Relaxed crystal structures

NaCaYH6 (P-6), relaxed in r2SCANh:
{"group": "P-6", "cell": {"a": 5.813, "c": 3.482}, "sites": [["Na", "1a", 0, 0, 0], ["Ca", "1c", "1/3", "2/3", 0], ["Y", "1f", "2/3", "1/3", 0.5], ["H", "3j", 0.4247, 0.0983, 0], ["H", "3k", 0.0685, 0.6979, 0.5]]}

CaPdH2 (P4/mmm), relaxed in r2SCANh:
{"group": "P4/mmm", "cell": {"a": 3.706, "c": 3.499}, "sites": [["Pd", "1a", 0, 0, 0], ["Ca", "1d", 0.5, 0.5, 0.5], ["H", "2f", 0, 0.5, 0]]}

CaYH5 (P4/mmm), relaxed in r2SCANh:
{"group": "P4/mmm", "cell": {"a": 3.723, "c": 5.306}, "sites": [["Y", "1a", 0, 0, 0], ["Ca", "1d", 0.5, 0.5, 0.5], ["H", "4i", 0, 0.5, 0.2195], ["H", "1b", 0, 0, 0.5]]}

CaYH5 (P4/mmm), relaxed in r2SCANh:
{"group": "P4/mmm", "cell": {"a": 3.596, "c": 5.534}, "sites": [["Y", "1a", 0, 0, 0], ["Ca", "1d", 0.5, 0.5, 0.5], ["H", "4i", 0, 0.5, 0.2574], ["H", "1c", 0.5, 0.5, 0]]}

CaLaH5 (P4/mmm), relaxed in r2SCANh:
{"group": "P4/mmm", "cell": {"a": 3.761, "c": 5.787}, "sites": [["La", "1a", 0, 0, 0], ["Ca", "1d", 0.5, 0.5, 0.5], ["H", "4i", 0, 0.5, 0.2722], ["H", "1c", 0.5, 0.5, 0]]}

Ca2LaH7 (I4/mmm), relaxed in r2SCANh:
{"group": "I4/mmm", "cell": {"a": 3.787, "c": 16.908}, "sites": [["La", "2a", 0, 0, 0], ["Ca", "4e", 0, 0, 0.3307], ["H", "8g", 0, 0.5, 0.0922], ["H", "4d", 0, 0.5, 0.25], ["H", "2b", 0, 0, 0.5]]}

Ca2LaH7 (Immm), relaxed in r2SCAN:
{"group": "Immm", "cell": {"a": 3.947, "b": 11.601, "c": 5.438}, "sites": [["La", "2a", 0, 0, 0], ["Ca", "4g", 0, 0.343, 0], ["H", "4j", 0.5, 0, 0.2299], ["H", "8l", 0, 0.1751, 0.2388], ["H", "2c", 0, 0, 0.5]]}

Ca2YH7 (Imm2), relaxed in r2SCANh:
{"group": "Imm2", "cell": {"a": 3.667, "b": 16.331, "c": 3.712}, "sites": [["Y", "2a", 0, 0, 0], ["Ca", "4d", 0, 0.3344, 0.0369], ["H", "4d", 0, 0.0848, 0.5307], ["H", "4d", 0, 0.4142, 0.5407], ["H", "4d", 0, 0.2502, 0.5366], ["H", "2b", 0, 0.5, 0.092]]}

CaLaMgH7 (I4mm), relaxed in r2SCAN:
{"group": "I4mm", "cell": {"a": 3.621, "c": 16.575}, "sites": [["La", "2a", 0, 0, 0], ["Ca", "2a", 0, 0, 0.6788], ["Mg", "2a", 0, 0, 0.3337], ["H", "4b", 0, 0.5, 0.0978], ["H", "4b", 0, 0.5, 0.262], ["H", "4b", 0, 0.5, 0.4034], ["H", "2a", 0, 0, 0.5016]]}

CaThH6 (P4/mmm), relaxed in r2SCANh:
{"group": "P4/mmm", "cell": {"a": 3.827, "c": 5.247}, "sites": [["Th", "1a", 0, 0, 0], ["Ca", "1d", 0.5, 0.5, 0.5], ["H", "4i", 0, 0.5, 0.2423], ["H", "1c", 0.5, 0.5, 0], ["H", "1b", 0, 0, 0.5]]}

CaThH6 (R-3m), relaxed in r2SCAN:
{"group": "R-3m", "cell": {"a": 3.776, "c": 19.182}, "sites": [["Th", "3a", 0, 0, 0], ["Ca", "3b", 0, 0, 0.5], ["H", "6c", 0, 0, 0.1217], ["H", "6c", 0, 0, 0.2737], ["H", "6c", 0, 0, 0.3833]]}

CaLaH5 (R3m), relaxed in r2SCANh:
{"group": "R3m", "cell": {"a": 3.907, "c": 19.268}, "sites": [["La", "3a", 0, 0, 0], ["Ca", "3a", 0, 0, 0.5101], ["H", "3a", 0, 0, 0.1268], ["H", "3a", 0, 0, 0.8744], ["H", "3a", 0, 0, 0.2738], ["H", "3a", 0, 0, 0.3893], ["H", "3a", 0, 0, 0.6385]]}

CaLaH5 (P3m1), relaxed in r2SCANh:
{"group": "P3m1", "cell": {"a": 3.898, "c": 6.945}, "sites": [["La", "1a", 0, 0, 0], ["Ca", "1b", "1/3", "2/3", 0.4966], ["H", "1c", "2/3", "1/3", 0.0225], ["H", "1b", "1/3", "2/3", 0.1619], ["H", "1b", "1/3", "2/3", 0.8324], ["H", "1a", 0, 0, 0.3462], ["H", "1a", 0, 0, 0.6513]]}

CaLaH5 (P4/mmm), relaxed in r2SCANh:
{"group": "P4/mmm", "cell": {"a": 3.992, "c": 5.397}, "sites": [["Ca", "1a", 0, 0, 0], ["La", "1d", 0.5, 0.5, 0.5], ["H", "1c", 0.5, 0.5, 0], ["H", "4i", 0, 0.5, 0.2664]]}
